Relaxed surfaces of Sc2Zn8Cu3Al6 (R-3m)

Miller indices refer to the conventional cell with roughly a = 8.7 Å, c = 12.6 Å. A slab's termination, or an adsorbate's site, needn't be the most stable one. Unless it was free, the lattice is the bulk crystal's, which may come from another functional.

A (0001) slab (18 Al, 9 Cu, 6 Sc and 24 Zn atoms), relaxed in PBEsol with the first 19 atoms held:
57
Lattice="8.7558 0 0 -4.3779 7.5827 0 0 0 26.4292" pbc="T T F"
Sc 0 5.055 11.681
Zn 2.577 0 11.833
Zn 6.178 0 11.833
Zn -1.289 2.232 11.833
Zn 1.289 2.232 11.833
Zn -3.089 5.351 11.833
Zn 3.089 5.351 11.833
Sc 4.378 2.528 11.985
Zn 0 0 13.148
Al -2.166 3.805 13.717
Al 2.166 3.805 13.717
Al 0 7.556 13.717
Cu 0 2.528 13.948
Cu -2.189 6.319 13.948
Cu 2.189 6.319 13.948
Al 2.166 1.25 14.18
Al 6.59 1.25 14.18
Al 4.378 5.082 14.18
Zn 0 5.055 14.748
Zn 3.063 0.251 7.416
Zn 5.693 0.251 7.416
Zn 1.749 2.527 7.416
Zn 7.007 2.527 7.416
Zn 3.064 4.805 7.416
Zn 5.692 4.805 7.416
Sc 0 0 7.743
Sc 0 5.055 7.984
Zn 4.378 2.528 8.757
Al 0 2.476 9.446
Al -2.233 6.345 9.446
Al 2.233 6.345 9.446
Cu 2.205 1.273 9.706
Cu 6.551 1.273 9.706
Cu 4.378 5.037 9.706
Al 4.378 0.051 9.859
Al 2.233 3.766 9.859
Al 6.523 3.766 9.859
Zn 0 0 10.566
Sc 4.378 2.528 15.801
Zn -1.297 2.806 16.088
Zn 1.297 2.806 16.088
Zn -2.596 5.057 16.088
Zn 2.596 5.057 16.088
Zn -1.3 7.303 16.088
Zn 1.3 7.303 16.088
Sc 0 0 16.198
Zn 0 5.055 17.563
Al 2.219 1.281 18.093
Al 6.537 1.281 18.093
Al 4.378 5.02 18.093
Cu 4.378 0.052 18.193
Cu 2.234 3.765 18.193
Cu 6.522 3.765 18.193
Al 0 2.589 18.479
Al -2.136 6.288 18.479
Al 2.136 6.288 18.479
Zn 4.378 2.528 18.71

A (10-11) slab (12 Al, 6 Cu, 4 Sc and 16 Zn atoms), relaxed in PBEsol with the first 14 atoms held:
38
Lattice="6.592 0 0 -0.777 6.546 0 0 0 26.9457" pbc="T T F"
Cu 6.203 0.345 11.648
Al 1.688 1.397 12.625
Al 4.627 4.705 12.625
Sc 1.259 4.737 12.654
Zn 4.103 0.487 12.986
Zn 5.815 2.414 12.986
Al 3.35 2.88 13.96
Zn -0.71 6.486 14.228
Cu 2.519 0.69 14.902
Zn 0.935 2.617 14.902
Cu 5.426 3.963 14.902
Zn 3.326 5.309 14.902
Zn 4.971 1.44 15.577
Al 0.911 5.046 15.845
Al 3.887 2.403 7.741
Zn 0.119 5.75 7.993
Zn 1.434 1.68 8.088
Zn 4.315 4.924 8.088
Cu 3.284 0.09 8.42
Cu 6.113 3.274 8.42
Al 1.929 4.143 8.845
Zn 5.671 0.818 8.952
Zn 1.769 0.165 10.38
Zn 5.86 4.77 10.38
Al 0.51 2.53 10.578
Al 3.362 5.741 10.578
Sc 3.784 2.494 10.791
Zn 0.975 0.904 16.92
Zn 5.032 5.472 16.92
Sc 3.038 3.157 17.073
Al -0.304 3.157 17.184
Al 2.644 6.476 17.184
Cu 5.433 1.029 18.3
Sc 0.464 5.443 18.964
Al 0.904 2.235 19.364
Al 3.702 5.385 19.364
Zn 3.201 1.164 19.474
Zn 5.037 3.231 19.474

A (11-20) slab (18 Al, 9 Cu, 6 Sc and 24 Zn atoms), relaxed in PBEsol with the first 19 atoms held:
57
Lattice="6.592 0 0 1.554 9.7333 0 0 0 26.745" pbc="T T F"
Zn 2.489 3.434 11.828
Zn 5.657 6.299 11.828
Zn 0 0 12.34
Cu 0.389 2.433 12.728
Al 4.904 3.869 12.705
Al 3.242 5.864 12.705
Cu 1.166 7.3 12.728
Al 2.465 0.998 12.752
Al 5.681 8.736 12.752
Zn 0.777 4.867 13.117
Zn 4.88 1.433 13.628
Zn 3.266 8.301 13.628
Cu 3.296 0 14.917
Zn 0.844 1.009 14.917
Sc 2.813 3.361 14.917
Al 6.181 3.405 14.917
Al 1.965 6.328 14.917
Sc 5.333 6.372 14.917
Zn 7.302 8.725 14.917
Zn 4.749 1.556 7.739
Zn 3.397 8.177 7.739
Al 2.342 0.919 8.129
Al 5.804 8.814 8.129
Zn 0.777 4.867 8.178
Al 5.023 3.959 8.283
Al 3.123 5.775 8.283
Cu 6.917 2.439 8.457
Cu 1.229 7.294 8.457
Zn 0 0 8.552
Zn 2.606 3.313 9.1
Zn 5.54 6.42 9.1
Al 1.209 1.428 10.509
Cu 4.073 4.867 10.5
Al 6.937 8.306 10.509
Zn 6.502 3.837 10.601
Zn 1.644 5.896 10.601
Sc 4.544 1.527 10.661
Sc 3.602 8.207 10.661
Zn 4.859 1.439 16.168
Zn 3.287 8.294 16.168
Zn 0.777 4.867 16.764
Cu 0.398 2.431 17.072
Cu 7.748 7.302 17.072
Al 2.42 1.009 17.152
Al 4.872 3.858 17.164
Al 3.274 5.875 17.164
Al 5.726 8.724 17.152
Zn 0 0 17.487
Zn 2.36 3.439 18.366
Zn 5.786 6.294 18.366
Sc 4.616 1.508 19.017
Sc 3.53 8.225 19.017
Zn 6.47 3.814 19.292
Cu 4.073 4.867 19.281
Zn 1.676 5.919 19.292
Al 1.089 1.385 19.501
Al 7.057 8.349 19.501

A (01-12) slab (18 Al, 9 Cu, 6 Sc and 24 Zn atoms), relaxed in PBEsol with the first 19 atoms held:
57
Lattice="6.592 0 0 0 8.7558 0 0 0 28.5024" pbc="T T F"
Al 3.35 2.212 12.317
Zn 4.971 4.378 12.328
Al 3.35 6.543 12.317
Sc 1.259 0 12.824
Al 4.627 0 12.781
Zn 0.935 3.089 12.752
Zn 0.935 5.667 12.752
Cu 5.426 2.189 13.752
Cu 5.426 6.567 13.752
Sc 3.002 4.378 14.68
Al 6.226 4.378 14.724
Zn 3.326 1.289 14.753
Zn 3.326 7.467 14.753
Zn 5.882 0 15.177
Al 0.911 2.166 15.188
Al 0.911 6.59 15.188
Cu 1.742 0 16.186
Zn 5.038 2.577 16.186
Zn 5.038 6.178 16.186
Zn 5.709 0 7.623
Al 3.968 2.023 7.552
Al 3.968 6.733 7.552
Zn 1.594 1.289 7.658
Zn 1.594 7.466 7.658
Al 5.22 4.378 7.837
Sc 2.102 4.378 8.193
Cu 6.187 2.226 8.759
Cu 6.187 6.53 8.759
Al 0.495 0 9.802
Zn 4.161 3.087 9.946
Zn 4.161 5.669 9.946
Sc 3.838 0 9.964
Al 1.729 2.227 10.216
Al 1.729 6.529 10.216
Zn 0.045 4.378 10.253
Zn 5.866 1.771 11.303
Cu 2.502 4.378 11.321
Zn 5.866 6.985 11.303
Zn 4.208 0 17.172
Al 2.569 2.185 17.224
Al 2.569 6.571 17.224
Zn 0.164 1.344 17.612
Zn 0.164 7.412 17.612
Sc 0.447 4.378 17.663
Al 3.845 4.378 17.745
Cu 4.642 2.172 18.643
Cu 4.642 6.583 18.643
Sc 2.225 0 19.283
Al 5.664 0 19.531
Zn 2.612 3.037 19.873
Zn 2.612 5.719 19.873
Zn 4.98 4.378 20.127
Al 0.149 2.186 20.188
Al 0.149 6.569 20.188
Cu 0.759 4.378 20.576
Zn 4.047 1.323 20.992
Zn 4.047 7.433 20.992
